Relaxed structures from a DFT study of these cases:
- bis(ethylcyclopentadienyl)ruthenium adsorbed on a full inhibitor layer of 3-hexyne (bound by hexyne → C6H9* + ½ H2; 2.8 per nm²) on bare TiN(100)
- bis(ethylcyclopentadienyl)ruthenium adsorbed on a full inhibitor layer of 3-hexyne (bound by hexyne → C6H9* + ½ H2; 2.8 per nm²), less one molecule per cell, on bare TiN(100)
- the reaction Ru(EtCp)2 → C14H17Ru* + H* (by C-H scission, on the surface's metal atoms; Ru(EtCp)2 = bis(ethylcyclopentadienyl)ruthenium) at a full inhibitor layer of 3-hexyne (bound by hexyne → C6H9* + ½ H2; 2.8 per nm²), less one molecule per cell, on bare TiN(100)

They can include metastable forms and reference structures, such as a clean host or a free molecule. Learned potentials proposed many of the starting structures, and made any amorphous part.

A slab (C38H54N80RuTi80), relaxed in r2SCAN+rVV10 with the first 80 atoms held:
253
Lattice="13.3585 0 0 0 13.3585 0 0 0 27.5" pbc="T T F"
N 0 0 6
N 6.679 0 6
Ti 4.676 0.668 6
Ti 11.355 0.668 6
N 2.672 1.336 6
N 9.351 1.336 6
Ti 0.668 2.004 6
Ti 7.347 2.004 6
N 5.343 2.672 6
N 12.023 2.672 6
Ti 3.34 3.34 6
Ti 10.019 3.34 6
N 1.336 4.008 6
N 8.015 4.008 6
Ti 6.011 4.676 6
Ti 12.691 4.676 6
N 4.008 5.343 6
N 10.687 5.343 6
Ti 2.004 6.011 6
Ti 8.683 6.011 6
N 0 6.679 6
N 6.679 6.679 6
Ti 4.676 7.347 6
Ti 11.355 7.347 6
N 2.672 8.015 6
N 9.351 8.015 6
Ti 0.668 8.683 6
Ti 7.347 8.683 6
N 5.343 9.351 6
N 12.023 9.351 6
Ti 3.34 10.019 6
Ti 10.019 10.019 6
N 1.336 10.687 6
N 8.015 10.687 6
Ti 6.011 11.355 6
Ti 12.691 11.355 6
N 4.008 12.023 6
N 10.687 12.023 6
Ti 2.004 12.691 6
Ti 8.683 12.691 6
Ti 0 0 8.112
Ti 6.679 0 8.112
N 4.676 0.668 8.112
N 11.355 0.668 8.112
Ti 2.672 1.336 8.112
Ti 9.351 1.336 8.112
N 0.668 2.004 8.112
N 7.347 2.004 8.112
Ti 5.343 2.672 8.112
Ti 12.023 2.672 8.112
N 3.34 3.34 8.112
N 10.019 3.34 8.112
Ti 1.336 4.008 8.112
Ti 8.015 4.008 8.112
N 6.011 4.676 8.112
N 12.691 4.676 8.112
Ti 4.008 5.343 8.112
Ti 10.687 5.343 8.112
N 2.004 6.011 8.112
N 8.683 6.011 8.112
Ti 0 6.679 8.112
Ti 6.679 6.679 8.112
N 4.676 7.347 8.112
N 11.355 7.347 8.112
Ti 2.672 8.015 8.112
Ti 9.351 8.015 8.112
N 0.668 8.683 8.112
N 7.347 8.683 8.112
Ti 5.343 9.351 8.112
Ti 12.023 9.351 8.112
N 3.34 10.019 8.112
N 10.019 10.019 8.112
Ti 1.336 10.687 8.112
Ti 8.015 10.687 8.112
N 6.011 11.355 8.112
N 12.691 11.355 8.112
Ti 4.008 12.023 8.112
Ti 10.687 12.023 8.112
N 2.004 12.691 8.112
N 8.683 12.691 8.112
N 6.68 0 10.245
N 13.35 0.003 10.242
Ti 4.701 0.656 10.22
Ti 11.336 0.693 10.244
N 2.674 1.338 10.236
Ti 0.646 2.01 10.221
Ti 7.369 1.985 10.226
N 5.351 2.673 10.239
Ti 10.046 3.338 10.245
Ti 3.347 3.354 10.219
N 1.333 4.01 10.238
N 8.017 4.008 10.247
Ti 5.989 4.703 10.223
Ti 12.663 4.668 10.215
N 4.005 5.347 10.242
Ti 2.032 6.005 10.23
Ti 8.688 6.014 10.249
N 0.006 6.678 10.237
Ti 4.694 7.341 10.237
Ti 11.346 7.33 10.229
N 2.676 8.016 10.24
N 9.341 8.014 10.25
Ti 0.663 8.696 10.212
Ti 7.318 8.679 10.243
N 12.012 9.349 10.237
N 5.343 9.354 10.247
Ti 3.367 10.012 10.229
Ti 9.997 10.02 10.241
N 1.344 10.688 10.236
Ti 6.037 11.357 10.237
Ti 12.688 11.355 10.222
N 4.014 12.021 10.242
N 10.679 12.027 10.248
Ti 2.001 12.688 10.218
Ti 8.662 12.694 10.238
N 9.353 1.335 10.258
N 12.026 2.67 10.253
N 10.68 5.342 10.256
N 6.686 6.677 10.259
N 8.015 10.68 10.259
Ti 2.671 1.336 12.218
Ti 5.344 2.67 12.227
Ti 1.337 4.014 12.226
Ti 8.021 4.02 12.232
Ti 0.001 6.691 12.222
Ti 2.676 8.014 12.228
Ti 9.351 8.004 12.249
Ti 12.028 9.35 12.23
Ti 1.337 10.694 12.229
Ti 4.007 12.027 12.234
Ti 10.686 12.023 12.24
Ti 0.002 13.354 12.231
N 0.69 1.995 12.338
N 7.343 2.035 12.308
N 6.019 4.648 12.313
N 12.718 4.702 12.281
N 4.663 7.369 12.33
N 7.352 8.659 12.326
N 6.003 11.383 12.32
N 8.69 12.669 12.333
Ti 6.677 0.014 12.393
N 4.661 0.673 12.351
N 11.365 0.66 12.377
Ti 9.334 1.33 12.37
Ti 12.046 2.67 12.388
N 3.333 3.324 12.366
N 10.002 3.33 12.358
Ti 3.988 5.324 12.39
Ti 10.71 5.314 12.39
N 1.99 6.02 12.371
N 8.686 6.003 12.383
Ti 6.635 6.661 12.38
N 11.361 7.354 12.364
N 0.667 8.687 12.354
Ti 5.336 9.367 12.403
N 3.324 10.026 12.373
N 10.028 10.013 12.369
Ti 7.997 10.677 12.367
N 12.69 11.356 12.386
N 2.003 12.694 12.394
C 6.687 0.262 14.643
C 12.438 2.918 14.639
C 4.002 5.364 14.639
C 5.436 9.555 14.639
H 1.461 8.893 14.749
C 7.865 0.693 14.843
C 9.172 1.065 14.832
C 11.701 3.926 14.803
C 10.984 5.094 14.779
C 5.147 5.872 14.827
C 6.408 6.379 14.824
H 8.77 8.375 14.796
C 6.611 10.004 14.831
H 12.429 10.159 14.758
C 7.917 10.367 14.835
H 4.421 1.827 14.901
H 7.598 4.561 14.944
H 10.04 12.438 14.93
H 11.217 0.399 14.993
H 9.399 2.12 15
H 12.675 6.453 14.966
H 6.484 7.457 14.978
H 9.965 9.672 14.997
H 4.8 12.697 15.015
H 0.987 2.144 15.057
H 9.944 4.973 15.071
H 11.106 7.241 15.097
H 8.131 11.413 15.054
H 2.488 4.012 15.248
C 10.227 0.088 15.322
H 2.012 5.691 15.265
H 8.481 6.067 15.252
H 3.944 8.192 15.261
C 8.958 9.351 15.267
H 13.063 1.037 15.416
C 7.533 5.556 15.408
C 11.655 6.333 15.35
H 3.499 9.868 15.431
C 5.491 0.034 15.51
C 13.335 2.095 15.488
C 2.846 5.018 15.511
H 1.505 12.855 15.481
C 0.773 8.938 15.578
C 4.335 9.172 15.569
C 12.852 9.576 15.569
C 4.755 1.338 15.823
H 5.411 2.036 16.346
H 8.937 9.169 16.348
H 3.873 1.151 16.442
H 11.741 6.286 16.442
H 5.789 12.906 16.447
H 10.238 13.357 16.415
H 7.413 5.388 16.484
C 1.464 12.502 16.503
H 3.482 11.576 16.779
C 0.008 2.545 16.945
C 0.968 8.357 16.866
C 12.264 9.385 16.857
H 0.25 3.609 16.997
C 3.156 5.085 17.004
C 4.744 9.119 17.038
Ru 0.741 10.527 17.07
H 1.837 7.798 17.176
H 5.479 8.327 17.2
H 11.294 9.743 17.169
C 2.513 11.818 17.186
H 12.772 13.091 17.191
H 3.929 4.36 17.267
H 3.531 6.077 17.27
H 5.204 10.063 17.345
H 12.389 2.405 17.412
C 0.363 12.628 17.408
H 0.751 1.988 17.519
H 2.27 4.875 17.607
C 13.17 8.629 17.667
H 3.881 8.936 17.683
C 2.06 11.523 18.505
C 0.729 12.027 18.657
H 12.334 7.213 19.001
H 11.42 11.318 19.032
C 12.908 8.147 19.058
H 11.516 13.069 19.223
H 2.63 11.016 19.27
H 1.432 7.131 19.436
H 12.259 8.869 19.564
C 11.774 12.115 19.688
C 0.812 7.913 19.878
H 1.411 8.824 19.926
C 13.276 11.999 19.915
H 0.145 11.078 20.46
H 11.231 12.052 20.632
H 0.248 12.822 20.56
H 0.566 7.604 20.895

A slab (C38H54N80RuTi80), relaxed in r2SCAN+rVV10 with the first 80 atoms held:
253
Lattice="13.3585 0 0 0 13.3585 0 0 0 27.5" pbc="T T F"
N 0 0 6
N 6.679 0 6
Ti 4.676 0.668 6
Ti 11.355 0.668 6
N 2.672 1.336 6
N 9.351 1.336 6
Ti 0.668 2.004 6
Ti 7.347 2.004 6
N 5.343 2.672 6
N 12.023 2.672 6
Ti 3.34 3.34 6
Ti 10.019 3.34 6
N 1.336 4.008 6
N 8.015 4.008 6
Ti 6.011 4.676 6
Ti 12.691 4.676 6
N 4.008 5.343 6
N 10.687 5.343 6
Ti 2.004 6.011 6
Ti 8.683 6.011 6
N 0 6.679 6
N 6.679 6.679 6
Ti 4.676 7.347 6
Ti 11.355 7.347 6
N 2.672 8.015 6
N 9.351 8.015 6
Ti 0.668 8.683 6
Ti 7.347 8.683 6
N 5.343 9.351 6
N 12.023 9.351 6
Ti 3.34 10.019 6
Ti 10.019 10.019 6
N 1.336 10.687 6
N 8.015 10.687 6
Ti 6.011 11.355 6
Ti 12.691 11.355 6
N 4.008 12.023 6
N 10.687 12.023 6
Ti 2.004 12.691 6
Ti 8.683 12.691 6
Ti 0 0 8.112
Ti 6.679 0 8.112
N 4.676 0.668 8.112
N 11.355 0.668 8.112
Ti 2.672 1.336 8.112
Ti 9.351 1.336 8.112
N 0.668 2.004 8.112
N 7.347 2.004 8.112
Ti 5.343 2.672 8.112
Ti 12.023 2.672 8.112
N 3.34 3.34 8.112
N 10.019 3.34 8.112
Ti 1.336 4.008 8.112
Ti 8.015 4.008 8.112
N 6.011 4.676 8.112
N 12.691 4.676 8.112
Ti 4.008 5.343 8.112
Ti 10.687 5.343 8.112
N 2.004 6.011 8.112
N 8.683 6.011 8.112
Ti 0 6.679 8.112
Ti 6.679 6.679 8.112
N 4.676 7.347 8.112
N 11.355 7.347 8.112
Ti 2.672 8.015 8.112
Ti 9.351 8.015 8.112
N 0.668 8.683 8.112
N 7.347 8.683 8.112
Ti 5.343 9.351 8.112
Ti 12.023 9.351 8.112
N 3.34 10.019 8.112
N 10.019 10.019 8.112
Ti 1.336 10.687 8.112
Ti 8.015 10.687 8.112
N 6.011 11.355 8.112
N 12.691 11.355 8.112
Ti 4.008 12.023 8.112
Ti 10.687 12.023 8.112
N 2.004 12.691 8.112
N 8.683 12.691 8.112
N 6.68 0 10.247
N 13.351 0.005 10.243
Ti 4.7 0.654 10.222
Ti 11.338 0.696 10.243
N 2.673 1.34 10.24
Ti 0.643 2.012 10.227
Ti 7.368 1.988 10.23
N 5.35 2.671 10.237
Ti 3.346 3.356 10.221
N 1.333 4.01 10.239
N 8.019 4.006 10.247
Ti 5.989 4.696 10.219
Ti 12.667 4.664 10.217
N 4.004 5.347 10.242
Ti 2.027 6.007 10.231
Ti 8.688 6.01 10.248
N 0.007 6.678 10.234
Ti 4.69 7.338 10.238
Ti 11.352 7.334 10.226
N 2.676 8.016 10.242
N 9.342 8.014 10.247
Ti 0.666 8.694 10.212
Ti 7.316 8.683 10.238
N 5.342 9.352 10.249
N 12.014 9.352 10.236
Ti 3.37 10.011 10.231
Ti 9.996 10.023 10.237
N 1.344 10.688 10.234
Ti 6.036 11.356 10.241
Ti 12.689 11.359 10.221
N 4.014 12.021 10.244
N 10.679 12.029 10.246
Ti 2.002 12.69 10.218
Ti 8.659 12.692 10.238
N 9.352 1.334 10.259
N 12.023 2.671 10.252
Ti 10.046 3.337 10.25
N 10.683 5.343 10.255
N 6.686 6.675 10.259
N 8.014 10.679 10.259
Ti 0.003 0.001 12.234
Ti 2.672 1.335 12.222
Ti 5.342 2.672 12.225
Ti 1.335 4.012 12.229
Ti 8.027 4.014 12.244
Ti 0.002 6.696 12.228
Ti 2.676 8.015 12.232
Ti 9.351 8.011 12.242
Ti 12.028 9.355 12.227
Ti 1.336 10.695 12.225
Ti 4.008 12.022 12.236
Ti 10.684 12.021 12.238
N 7.343 2.033 12.313
N 6.015 4.645 12.293
N 12.717 4.701 12.279
Ti 6.651 6.647 12.348
N 4.668 7.362 12.331
N 11.359 7.362 12.346
N 7.354 8.652 12.317
N 6.003 11.378 12.33
N 8.688 12.665 12.326
Ti 6.676 0.016 12.402
N 4.661 0.672 12.356
N 11.364 0.663 12.369
Ti 9.337 1.328 12.364
N 0.683 2 12.362
Ti 12.03 2.67 12.417
N 3.333 3.328 12.371
N 10.004 3.336 12.368
Ti 3.984 5.336 12.405
Ti 10.715 5.334 12.356
N 1.991 6.018 12.372
N 8.69 6.01 12.369
N 0.667 8.688 12.355
Ti 5.338 9.35 12.408
N 3.326 10.024 12.377
N 10.028 10.015 12.367
Ti 7.995 10.671 12.369
N 12.691 11.359 12.381
N 2.004 12.694 12.391
C 6.732 0.262 14.64
C 12.228 3.003 14.64
H 8.439 4.933 14.58
C 4.061 5.43 14.63
C 5.44 9.462 14.647
H 13.147 6.286 14.654
H 1.389 9.367 14.702
H 11.244 0.146 14.842
C 7.925 0.653 14.849
C 9.244 0.967 14.843
C 11.626 4.111 14.844
H 8.849 8.327 14.787
C 6.62 9.896 14.835
C 7.919 10.289 14.83
H 4.527 1.889 14.94
H 7.01 3.923 14.943
C 11.18 5.387 14.878
C 5.261 5.799 14.864
C 6.587 6.037 14.891
H 11.828 7.469 14.88
H 12.4 10.712 14.863
H 9.958 12.284 14.896
H 9.532 2.007 15.013
H 9.992 9.666 14.999
H 4.829 12.744 15.046
H 0.696 2.1 15.15
H 6.935 7.043 15.129
H 8.098 11.341 15.056
C 7.514 4.869 15.166
C 12.191 6.482 15.165
H 2.534 4.119 15.286
H 10.181 5.579 15.265
H 2.092 5.804 15.307
H 3.865 8.181 15.254
C 8.995 9.31 15.261
C 10.261 13.276 15.255
H 3.531 9.886 15.448
C 5.547 0.059 15.533
C 2.918 5.118 15.54
C 0.713 9.378 15.544
C 13.067 2.23 15.614
C 4.317 9.131 15.573
C 12.818 10.063 15.622
H 12.68 1.213 15.733
H 1.54 13.27 15.799
C 4.854 1.384 15.857
H 7.824 4.817 16.216
H 12.445 6.52 16.23
H 8.978 9.122 16.341
H 10.365 13.193 16.344
H 5.538 2.058 16.377
H 3.974 1.225 16.485
H 5.847 12.924 16.465
H 0.233 3.923 16.846
C 0.912 8.674 16.77
H 3.539 11.737 16.761
C 1.568 12.803 16.773
C 12.253 9.781 16.905
C 13.22 2.903 16.974
C 3.253 5.184 17.027
H 1.765 8.055 17.006
C 4.728 9.041 17.039
H 5.433 8.22 17.188
Ru 0.79 10.811 17.17
H 4.038 4.468 17.276
H 3.62 6.179 17.291
H 11.308 10.153 17.274
C 2.626 11.987 17.278
H 5.22 9.964 17.356
H 12.256 2.966 17.486
H 0.56 2.361 17.614
H 2.379 4.962 17.643
C 13.144 8.918 17.622
H 12.978 0.054 17.697
H 3.861 8.879 17.685
C 0.553 12.877 17.779
C 2.261 11.56 18.591
H 12.267 7.417 18.831
C 0.978 12.11 18.914
C 12.893 8.31 18.965
H 1.365 7.157 19.177
H 2.854 10.931 19.238
H 11.691 11.435 19.403
H 12.299 9.006 19.564
C 0.804 7.924 19.715
H 1.457 8.79 19.835
H 11.846 13.145 19.801
C 12.111 12.137 20.125
C 0.263 11.965 20.221
H 0.503 10.985 20.645
H 0.568 7.527 20.703
H 0.667 12.705 20.924
H 11.637 11.966 21.092

A slab (C24H36N80Ti80), relaxed in r2SCAN+rVV10 with the first 80 atoms held:
220
Lattice="13.3585 0 0 0 13.3585 0 0 0 25" pbc="T T F"
N 0 0 6
N 6.679 0 6
Ti 4.676 0.668 6
Ti 11.355 0.668 6
N 2.672 1.336 6
N 9.351 1.336 6
Ti 0.668 2.004 6
Ti 7.347 2.004 6
N 5.343 2.672 6
N 12.023 2.672 6
Ti 3.34 3.34 6
Ti 10.019 3.34 6
N 1.336 4.008 6
N 8.015 4.008 6
Ti 6.011 4.676 6
Ti 12.691 4.676 6
N 4.008 5.343 6
N 10.687 5.343 6
Ti 2.004 6.011 6
Ti 8.683 6.011 6
N 0 6.679 6
N 6.679 6.679 6
Ti 4.676 7.347 6
Ti 11.355 7.347 6
N 2.672 8.015 6
N 9.351 8.015 6
Ti 0.668 8.683 6
Ti 7.347 8.683 6
N 5.343 9.351 6
N 12.023 9.351 6
Ti 3.34 10.019 6
Ti 10.019 10.019 6
N 1.336 10.687 6
N 8.015 10.687 6
Ti 6.011 11.355 6
Ti 12.691 11.355 6
N 4.008 12.023 6
N 10.687 12.023 6
Ti 2.004 12.691 6
Ti 8.683 12.691 6
Ti 0 0 8.112
Ti 6.679 0 8.112
N 4.676 0.668 8.112
N 11.355 0.668 8.112
Ti 2.672 1.336 8.112
Ti 9.351 1.336 8.112
N 0.668 2.004 8.112
N 7.347 2.004 8.112
Ti 5.343 2.672 8.112
Ti 12.023 2.672 8.112
N 3.34 3.34 8.112
N 10.019 3.34 8.112
Ti 1.336 4.008 8.112
Ti 8.015 4.008 8.112
N 6.011 4.676 8.112
N 12.691 4.676 8.112
Ti 4.008 5.343 8.112
Ti 10.687 5.343 8.112
N 2.004 6.011 8.112
N 8.683 6.011 8.112
Ti 0 6.679 8.112
Ti 6.679 6.679 8.112
N 4.676 7.347 8.112
N 11.355 7.347 8.112
Ti 2.672 8.015 8.112
Ti 9.351 8.015 8.112
N 0.668 8.683 8.112
N 7.347 8.683 8.112
Ti 5.343 9.351 8.112
Ti 12.023 9.351 8.112
N 3.34 10.019 8.112
N 10.019 10.019 8.112
Ti 1.336 10.687 8.112
Ti 8.015 10.687 8.112
N 6.011 11.355 8.112
N 12.691 11.355 8.112
Ti 4.008 12.023 8.112
Ti 10.687 12.023 8.112
N 2.004 12.691 8.112
N 8.683 12.691 8.112
N 6.68 0.001 10.246
N 13.35 0.004 10.242
Ti 4.7 0.655 10.221
Ti 11.336 0.695 10.243
N 2.673 1.339 10.239
Ti 0.642 2.011 10.226
Ti 7.369 1.989 10.229
N 5.35 2.671 10.237
Ti 3.346 3.356 10.22
N 1.333 4.01 10.239
N 8.02 4.006 10.247
Ti 5.99 4.696 10.218
Ti 12.668 4.666 10.217
N 4.004 5.346 10.241
Ti 2.027 6.008 10.232
Ti 8.688 6.009 10.247
N 0.007 6.678 10.233
Ti 4.688 7.336 10.239
Ti 11.353 7.333 10.225
N 2.676 8.016 10.245
N 9.342 8.014 10.246
Ti 0.667 8.692 10.215
Ti 7.317 8.684 10.236
N 5.342 9.351 10.248
N 12.013 9.352 10.236
Ti 3.369 10.01 10.229
Ti 9.994 10.024 10.236
N 1.344 10.688 10.238
Ti 6.037 11.356 10.239
Ti 12.688 11.36 10.219
N 4.014 12.02 10.242
N 10.679 12.029 10.247
Ti 2.001 12.69 10.216
Ti 8.661 12.693 10.239
N 9.352 1.335 10.259
N 12.024 2.671 10.253
Ti 10.047 3.337 10.25
N 10.684 5.343 10.256
N 6.686 6.675 10.259
N 8.014 10.68 10.259
Ti 0.003 -0.001 12.232
Ti 2.672 1.334 12.22
Ti 5.342 2.673 12.223
Ti 1.336 4.011 12.229
Ti 8.028 4.015 12.243
Ti 0.004 6.697 12.228
Ti 2.674 8.018 12.239
Ti 9.35 8.011 12.241
Ti 12.025 9.356 12.221
Ti 1.335 10.69 12.228
Ti 4.008 12.023 12.233
Ti 10.684 12.02 12.241
N 7.342 2.034 12.311
N 6.017 4.646 12.289
N 12.718 4.699 12.278
Ti 6.652 6.646 12.348
N 4.667 7.361 12.333
N 11.358 7.362 12.348
N 7.354 8.653 12.316
N 6.002 11.379 12.328
N 8.687 12.665 12.327
Ti 6.673 0.016 12.399
N 4.66 0.672 12.352
N 11.364 0.663 12.368
Ti 9.334 1.331 12.368
N 0.684 1.999 12.36
Ti 12.031 2.67 12.418
N 3.334 3.327 12.367
N 10.006 3.337 12.371
Ti 3.985 5.338 12.402
Ti 10.719 5.335 12.355
N 1.992 6.017 12.374
N 8.692 6.011 12.369
N 0.667 8.691 12.385
Ti 5.34 9.349 12.397
N 3.327 10.026 12.369
N 10.027 10.014 12.368
Ti 7.993 10.673 12.375
N 12.689 11.358 12.387
N 2.003 12.692 12.389
C 6.702 0.258 14.64
C 12.244 2.977 14.647
H 8.483 4.999 14.604
C 4.084 5.384 14.627
H 13.219 6.258 14.644
C 5.402 9.459 14.642
H 11.19 0.125 14.804
C 7.888 0.668 14.841
C 9.208 0.985 14.827
H 11.907 7.457 14.844
H 8.859 8.359 14.795
C 6.58 9.888 14.835
C 7.878 10.299 14.821
H 4.455 1.821 14.917
H 7.073 3.94 14.896
C 11.678 4.102 14.859
C 11.246 5.384 14.89
C 5.275 5.779 14.859
C 6.597 6.044 14.888
H 9.881 12.294 14.904
H 9.495 2.022 15.017
H 9.959 9.728 15.038
H 6.925 7.054 15.134
H 3.788 8.187 15.144
H 8.032 11.352 15.062
H 4.825 12.684 15.052
H 0.689 2.041 15.183
H 2.583 4.012 15.209
C 7.546 4.893 15.16
C 12.267 6.476 15.155
C 10.213 13.283 15.24
H 10.252 5.586 15.286
C 8.966 9.343 15.277
H 2.134 5.686 15.39
H 3.47 9.893 15.362
C 5.521 0.026 15.53
C 2.969 4.988 15.539
C 4.236 9.121 15.507
H 12.65 1.116 15.635
C 13.038 2.139 15.606
C 4.793 1.335 15.839
H 7.821 4.817 16.218
H 12.524 6.534 16.219
H 10.334 13.221 16.328
H 5.456 2.031 16.355
H 8.928 9.154 16.356
H 3.915 1.161 16.466
H 5.835 12.91 16.466
C 13.116 2.704 17.019
H 0.183 3.71 17.002
C 3.348 4.926 17.015
C 4.578 8.981 16.987
H 5.3 8.176 17.133
H 4.152 4.204 17.171
H 3.705 5.899 17.357
H 5.02 9.905 17.367
H 12.12 2.774 17.463
H 2.498 4.631 17.634
H 3.688 8.755 17.58
H 0.378 2.08 17.666

A slab (C38H54N80RuTi80), relaxed in r2SCAN+rVV10 with the first 80 atoms held:
253
Lattice="13.3585 0 0 0 13.3585 0 0 0 27.5" pbc="T T F"
N 0 0 6
N 6.679 0 6
Ti 4.676 0.668 6
Ti 11.355 0.668 6
N 2.672 1.336 6
N 9.351 1.336 6
Ti 0.668 2.004 6
Ti 7.347 2.004 6
N 5.343 2.672 6
N 12.023 2.672 6
Ti 3.34 3.34 6
Ti 10.019 3.34 6
N 1.336 4.008 6
N 8.015 4.008 6
Ti 6.011 4.676 6
Ti 12.691 4.676 6
N 4.008 5.343 6
N 10.687 5.343 6
Ti 2.004 6.011 6
Ti 8.683 6.011 6
N 0 6.679 6
N 6.679 6.679 6
Ti 4.676 7.347 6
Ti 11.355 7.347 6
N 2.672 8.015 6
N 9.351 8.015 6
Ti 0.668 8.683 6
Ti 7.347 8.683 6
N 5.343 9.351 6
N 12.023 9.351 6
Ti 3.34 10.019 6
Ti 10.019 10.019 6
N 1.336 10.687 6
N 8.015 10.687 6
Ti 6.011 11.355 6
Ti 12.691 11.355 6
N 4.008 12.023 6
N 10.687 12.023 6
Ti 2.004 12.691 6
Ti 8.683 12.691 6
Ti 0 0 8.112
Ti 6.679 0 8.112
N 4.676 0.668 8.112
N 11.355 0.668 8.112
Ti 2.672 1.336 8.112
Ti 9.351 1.336 8.112
N 0.668 2.004 8.112
N 7.347 2.004 8.112
Ti 5.343 2.672 8.112
Ti 12.023 2.672 8.112
N 3.34 3.34 8.112
N 10.019 3.34 8.112
Ti 1.336 4.008 8.112
Ti 8.015 4.008 8.112
N 6.011 4.676 8.112
N 12.691 4.676 8.112
Ti 4.008 5.343 8.112
Ti 10.687 5.343 8.112
N 2.004 6.011 8.112
N 8.683 6.011 8.112
Ti 0 6.679 8.112
Ti 6.679 6.679 8.112
N 4.676 7.347 8.112
N 11.355 7.347 8.112
Ti 2.672 8.015 8.112
Ti 9.351 8.015 8.112
N 0.668 8.683 8.112
N 7.347 8.683 8.112
Ti 5.343 9.351 8.112
Ti 12.023 9.351 8.112
N 3.34 10.019 8.112
N 10.019 10.019 8.112
Ti 1.336 10.687 8.112
Ti 8.015 10.687 8.112
N 6.011 11.355 8.112
N 12.691 11.355 8.112
Ti 4.008 12.023 8.112
Ti 10.687 12.023 8.112
N 2.004 12.691 8.112
N 8.683 12.691 8.112
Ti 4.703 0.658 10.221
Ti 11.337 0.688 10.246
N 2.674 1.332 10.234
Ti 0.647 2.001 10.221
Ti 7.366 1.982 10.221
N 5.35 2.676 10.235
Ti 10.049 3.341 10.237
Ti 3.348 3.361 10.213
N 1.336 4.016 10.239
N 8.017 4.008 10.239
Ti 5.989 4.709 10.22
Ti 12.666 4.666 10.214
N 4.005 5.354 10.246
Ti 2.041 6.038 10.236
Ti 8.693 6.017 10.242
N 0.009 6.685 10.244
Ti 11.349 7.326 10.229
N 2.676 8.018 10.238
N 9.343 8.016 10.248
Ti 0.702 8.713 10.221
Ti 7.317 8.677 10.247
N 12.02 9.345 10.245
Ti 9.988 10.023 10.235
Ti 12.718 11.344 10.215
N 4.012 12.014 10.248
N 10.683 12.025 10.245
Ti 1.994 12.654 10.212
Ti 8.651 12.694 10.236
N 6.676 13.356 10.247
N 13.351 13.357 10.242
N 9.354 1.334 10.254
N 12.028 2.666 10.252
N 10.683 5.34 10.25
N 6.679 6.681 10.261
Ti 4.67 7.362 10.255
N 5.335 9.357 10.267
Ti 3.332 9.995 10.251
N 1.344 10.686 10.258
N 8.012 10.68 10.256
Ti 6.034 11.347 10.251
Ti 2.671 1.343 12.208
Ti 5.343 2.67 12.224
Ti 1.34 4.009 12.223
Ti 8.018 4.016 12.219
Ti 13.356 6.682 12.227
Ti 9.356 8.004 12.247
Ti 12.023 9.352 12.229
Ti 4.007 12.03 12.239
Ti 10.679 12.025 12.227
Ti 0.004 13.347 12.242
N 0.695 1.992 12.332
N 7.345 2.039 12.292
N 10.001 3.322 12.327
N 6.024 4.646 12.299
N 12.718 4.701 12.282
N 1.988 6.001 12.35
N 4.675 7.369 12.339
N 7.355 8.658 12.332
N 12.668 11.347 12.313
N 6.002 11.384 12.335
N 2.017 12.717 12.304
N 8.69 12.675 12.338
Ti 6.675 0.023 12.413
N 4.66 0.674 12.351
N 11.364 0.656 12.384
Ti 9.34 1.328 12.362
Ti 12.055 2.668 12.372
N 3.333 3.326 12.353
Ti 4 5.326 12.393
Ti 10.701 5.308 12.399
N 8.688 6 12.374
Ti 6.65 6.655 12.388
N 11.361 7.349 12.379
Ti 2.661 8.025 12.442
N 0.65 8.69 12.357
N 3.327 10.04 12.39
N 10.03 10.014 12.358
Ti 8 10.683 12.368
Ti 5.348 9.359 12.468
Ti 1.319 10.703 12.521
H 2.589 7.92 14.167
C 6.715 0.379 14.631
C 4.064 5.291 14.635
C 1.117 11.328 14.579
H 4.528 2.068 14.713
C 12.57 2.908 14.675
C 10.842 4.882 14.682
C 5.582 9.521 14.706
C 7.899 0.805 14.829
C 9.193 1.199 14.841
C 11.703 3.798 14.767
C 5.202 5.817 14.796
C 6.461 6.335 14.776
H 8.915 8.479 14.849
C 6.741 10.047 14.828
C 8.029 10.455 14.832
H 12.285 11.775 14.841
H 9.391 2.27 14.918
H 7.633 4.514 14.94
H 9.812 4.601 14.891
H 6.533 7.413 14.932
H 1.181 2.257 15.01
H 10.099 9.802 14.971
H 8.214 11.509 15.041
H 11.25 0.609 15.087
H 12.309 6.402 15.136
H 10.107 12.616 15.116
H 13.354 1.02 15.245
H 2.567 3.924 15.236
H 2.084 5.61 15.245
H 8.536 6.017 15.218
H 10.648 6.973 15.195
C 13.289 11.834 15.238
H 4.794 12.966 15.181
C 9.101 9.476 15.273
H 3.219 11.356 15.343
C 10.263 0.298 15.422
C 0.177 2.084 15.422
C 7.582 5.521 15.381
C 11.294 6.125 15.427
H 0.894 7.648 15.366
C 2.91 4.933 15.499
H 4.315 8.035 15.514
C 2.18 11.607 15.511
C 5.533 0.324 15.552
C 4.881 1.701 15.685
C 4.71 9.009 15.817
H 3.813 9.627 15.904
H 5.589 2.435 16.076
H 11.794 8.583 16.094
H 4.011 1.668 16.346
C 0.622 8.122 16.298
H 9.102 9.344 16.362
H 10.256 0.311 16.518
H 7.457 5.375 16.46
H 11.302 5.996 16.516
Ru 0.738 10.288 16.499
C 0.265 12.377 16.521
H 5.839 13.331 16.543
C 12.704 8.644 16.67
C 1.68 12.244 16.698
C 0.166 2.381 16.918
C 3.214 5.009 16.992
H 0.346 3.443 17.093
H 6.256 8.194 17.098
C 5.431 8.909 17.158
H 12.938 12.819 17.231
H 12.553 2.131 17.35
H 3.99 4.29 17.264
H 3.577 6.005 17.251
C 1.541 8.437 17.343
H 0.935 1.805 17.436
H 2.587 8.179 17.358
H 4.33 11.711 17.397
H 5.847 9.873 17.46
H 2.325 4.804 17.591
H 2.846 0.37 17.677
C 12.822 9.285 17.943
C 2.469 12.717 17.879
H 4.757 8.573 17.95
H 11.029 10.418 18.04
C 3.641 11.812 18.236
C 0.829 9.148 18.357
H 3.287 10.811 18.488
C 11.696 9.882 18.723
H 1.794 12.812 18.735
H 10.488 8.08 18.785
H 4.203 12.211 19.083
H 1.239 9.519 19.285
H 12.089 10.623 19.425
C 10.903 8.814 19.48
H 10.077 9.256 20.04
H 11.543 8.277 20.183
